Relaxed structures from a DFT study of a free-standing (001) film of 2 cation layers cut from polar orthorhombic (Pca21) HfO2; polar axis c, with 2 H2O taken up on each face and 1 × (H⁺ taken off on the positive face and H⁺ added on the negative face) per 26 Å² cell

They can include metastable forms, forms that only their symmetry keeps from distorting, and reference structures, such as a clean host or a free molecule. Many lattices were held, and may come from another functional. Learned potentials proposed many of the starting structures, and made any amorphous part.

A film (8 H, 4 Hf and 12 O atoms), relaxed in r2SCAN+rVV10:
24
Lattice="5.0147 0 0 0 5.2247 0 0 0 20.8" pbc="T T F"
H 2.387 1.277 7.003
O 2.138 1.46 7.913
O 2.839 4.053 7.941
H 3.566 4.72 7.95
H 1.012 2.623 8.117
O 0.415 3.282 8.556
O 4.604 0.703 8.686
Hf 3.642 2.421 9.181
Hf 1.324 5.073 9.168
O 2.248 1.296 10.399
O 2.719 3.897 10.456
O 4.617 1.97 11.071
O 0.367 4.567 11.051
Hf 3.638 0.217 11.629
Hf 1.331 2.84 11.72
O 2.316 1.353 12.888
O 2.811 3.963 12.941
H 4.418 3.211 13.419
O 4.675 0.499 13.629
O 0.356 3.056 13.561
H 0.127 1.377 13.734
H 2.592 1.6 13.773
H 2.511 4.278 13.797
H 0.259 4.966 13.787

A film (8 H, 4 Hf and 12 O atoms), relaxed in r2SCAN+rVV10:
24
Lattice="5.0147 0 0 0 5.2247 0 0 0 21.1" pbc="T T F"
H 2.463 1.242 6.978
O 2.181 1.453 7.873
O 2.873 4.052 7.913
H 3.604 4.72 7.912
H 1.04 2.617 8.016
O 0.44 3.271 8.454
O 4.65 0.708 8.561
Hf 3.687 2.403 9.123
Hf 1.339 5.06 9.104
O 2.263 1.261 10.389
O 2.73 3.843 10.424
O 0.297 4.487 10.887
O 4.656 1.917 10.978
Hf 3.665 0.197 11.63
Hf 1.341 2.842 11.616
O 2.692 1.775 12.905
O 2.267 4.384 12.854
H 1.548 4.948 13.202
H 4.174 2.6 13.274
O 4.896 0.209 13.383
O 0.067 2.946 13.467
H 4.957 3.937 13.658
H 2.314 1.597 13.771
H 4.611 0.75 14.122
